Relaxed surfaces of Sn3S (Pmm2)

Miller indices refer to the conventional cell with roughly a = 4.2 Å, b = 5.9 Å, c = 4.4 Å. A slab's termination, or an adsorbate's site, needn't be the most stable one. Unless it was free, the lattice is the bulk crystal's, which may come from another functional.

A (010) slab (2 S and 6 Sn atoms), relaxed in RPBE with the first 4 atoms held:
8
Lattice="4.2964 0 0 0 4.5118 0 0 0 23.2505" pbc="T T F"
S 2.148 2.256 10.13
Sn 0 3.881 10.13
Sn 0 0.004 13.12
Sn 2.148 2.175 13.12
Sn 0 4.353 7.054
Sn 2.148 2.081 7.458
S 2.148 2.177 15.823
Sn 0 3.801 16.124

A (010) slab with C added as an adsorbate (1 C, 4 S and 12 Sn atoms), relaxed in RPBE with the first 8 atoms held:
17
Lattice="4.2964 4.5118 0 -4.2964 4.5118 0 0 0 23.2505" pbc="T T F"
Sn 0 3.801 5.877
Sn 0 8.313 5.877
S -2.148 6.688 6.178
S 2.148 6.688 6.178
Sn 0 0.004 8.88
Sn 0 4.516 8.88
Sn -2.148 6.687 8.88
Sn 2.148 6.687 8.88
Sn 0 8.383 11.938
Sn 0 3.873 11.986
S -2.158 6.702 11.97
S 2.158 6.702 11.97
C 0 4.584 14.155
Sn -1.757 6.01 14.476
Sn 1.757 6.01 14.476
Sn 0 8.664 15.045
Sn 0 3.034 15.748

A (010) slab with CO added as an adsorbate (1 C, 1 O, 4 S and 12 Sn atoms), relaxed in RPBE with the first 8 atoms held:
18
Lattice="4.2964 4.5118 0 -4.2964 4.5118 0 0 0 23.2505" pbc="T T F"
Sn 0 4.353 5.804
Sn 0 8.865 5.804
Sn -2.148 6.592 6.208
Sn 2.148 6.592 6.208
S -2.148 2.256 8.88
S 2.148 2.256 8.88
Sn 0 3.881 8.88
Sn 0 8.393 8.88
Sn 0.076 4.624 11.831
Sn 3.886 4.333 11.871
Sn -2.404 6.445 12.026
Sn -2.134 2.382 12.106
S -2.482 6.367 14.712
S -2.049 2.464 14.782
Sn 0.146 3.894 14.872
Sn -4.003 4.227 14.915
C -1.822 5.647 19.027
O -1.807 6.717 19.419
